Relaxed surfaces of NiAsP (Pbca)

Miller indices refer to the conventional cell with roughly a = 5.6 Å, b = 5.7 Å, c = 11.2 Å. A slab's termination, or an adsorbate's site, needn't be the most stable one. Unless it was free, the lattice is the bulk crystal's, which may come from another functional.

A (001) slab (8 As, 8 Ni and 8 P atoms), relaxed in RPBE:
24
Lattice="5.6772 0 0 0 5.7608 0 0 0 23.6729" pbc="T T F"
As 4.949 2.809 7.253
As 3.567 5.69 7.253
Ni 0.02 0.707 8.029
Ni 2.819 3.588 8.029
P 2.119 1.492 8.191
P 0.719 4.372 8.191
P 4.907 1.414 9.915
P 3.609 4.294 9.915
Ni 2.869 2.2 10.371
Ni 5.647 5.08 10.371
As 2.145 0.019 11.038
As 0.694 2.9 11.038
As 4.983 0.019 12.635
As 3.532 2.9 12.635
Ni 0.03 2.2 13.302
Ni 2.808 5.08 13.302
P 2.068 1.414 13.758
P 0.77 4.294 13.758
P 4.958 1.492 15.482
P 3.558 4.372 15.482
Ni 2.858 0.707 15.644
Ni 5.657 3.588 15.644
As 2.11 2.809 16.419
As 0.728 5.69 16.419

A (001) slab with C added as an adsorbate (8 As, 1 C, 8 Ni and 8 P atoms), relaxed in RPBE with the first 14 atoms held:
25
Lattice="5.6772 0 0 0 5.7608 0 0 0 23.6729" pbc="T T F"
As 4.949 2.809 6.003
As 3.567 5.69 6.003
Ni 0.02 0.707 6.779
Ni 2.819 3.588 6.779
P 2.119 1.492 6.941
P 0.719 4.372 6.941
P 4.907 1.414 8.665
P 3.609 4.294 8.665
Ni 2.869 2.2 9.121
Ni 5.647 5.08 9.121
As 2.145 0.019 9.788
As 0.694 2.9 9.788
As 4.983 0.019 11.385
As 3.532 2.9 11.385
Ni 2.842 5.092 12.03
Ni 0.012 2.208 12.126
P 0.815 4.336 12.502
P 2.077 1.44 12.613
P 4.627 1.754 14.226
C 2.741 1.68 14.28
Ni 1.719 5.603 14.285
Ni 0.008 3.649 14.428
P 3.646 4.538 14.392
As 2.078 3.06 15.532
As 5.347 0.034 15.62

A (001) slab (8 As, 8 Ni and 8 P atoms), relaxed in RPBE with the first 14 atoms held:
24
Lattice="5.6772 0 0 0 5.7608 0 0 0 23.6729" pbc="T T F"
As 4.949 2.809 6.003
As 3.567 5.69 6.003
Ni 0.02 0.707 6.779
Ni 2.819 3.588 6.779
P 2.119 1.492 6.941
P 0.719 4.372 6.941
P 4.907 1.414 8.665
P 3.609 4.294 8.665
Ni 2.869 2.2 9.121
Ni 5.647 5.08 9.121
As 2.145 0.019 9.788
As 0.694 2.9 9.788
As 4.983 0.019 11.385
As 3.532 2.9 11.385
Ni 0.086 2.234 12.015
Ni 2.855 5.076 12.074
P 0.81 4.312 12.421
P 2.524 1.478 13.246
P 4.742 1.571 13.935
Ni 1.536 5.469 14.216
Ni 5.557 3.541 14.302
P 3.487 4.383 14.275
As 1.957 2.797 15.208
As 5.19 5.653 15.523

A (001) slab with CH3 added as an adsorbate (8 As, 1 C, 3 H, 8 Ni and 8 P atoms), relaxed in RPBE with the first 14 atoms held:
28
Lattice="5.6772 0 0 0 5.7608 0 0 0 23.6729" pbc="T T F"
As 4.949 2.809 6.003
As 3.567 5.69 6.003
Ni 0.02 0.707 6.779
Ni 2.819 3.588 6.779
P 2.119 1.492 6.941
P 0.719 4.372 6.941
P 4.907 1.414 8.665
P 3.609 4.294 8.665
Ni 2.869 2.2 9.121
Ni 5.647 5.08 9.121
As 2.145 0.019 9.788
As 0.694 2.9 9.788
As 4.983 0.019 11.385
As 3.532 2.9 11.385
Ni 0.028 2.211 12.076
Ni 2.8 5.072 12.094
P 2.054 1.395 12.43
P 0.751 4.303 12.518
P 4.919 1.624 14.255
P 3.583 4.542 14.286
Ni 2.82 0.845 14.409
Ni 5.639 3.723 14.471
As 0.69 0.088 15.249
As 2.083 2.945 15.181
C 2.481 3.068 17.143
H 3.537 2.823 17.299
H 2.263 4.087 17.484
H 1.838 2.344 17.657

A (001) slab with CH3 added as an adsorbate (8 As, 1 C, 3 H, 8 Ni and 8 P atoms), relaxed in RPBE with the first 14 atoms held:
28
Lattice="5.6772 0 0 0 5.7608 0 0 0 23.6729" pbc="T T F"
As 4.949 2.809 6.003
As 3.567 5.69 6.003
Ni 0.02 0.707 6.779
Ni 2.819 3.588 6.779
P 2.119 1.492 6.941
P 0.719 4.372 6.941
P 4.907 1.414 8.665
P 3.609 4.294 8.665
Ni 2.869 2.2 9.121
Ni 5.647 5.08 9.121
As 2.145 0.019 9.788
As 0.694 2.9 9.788
As 4.983 0.019 11.385
As 3.532 2.9 11.385
Ni 2.788 5.094 11.95
Ni 0.046 2.194 12.057
P 2.118 1.387 12.5
P 0.801 4.292 12.571
P 5.003 1.354 14.136
Ni 2.968 0.521 14.355
Ni 0.049 3.392 14.471
As 0.832 5.531 14.976
As 2.101 2.528 15.245
P 3.738 4.265 15.15
C 3.848 4.472 17.021
H 4.551 5.282 17.253
H 2.862 4.723 17.435
H 4.209 3.54 17.478
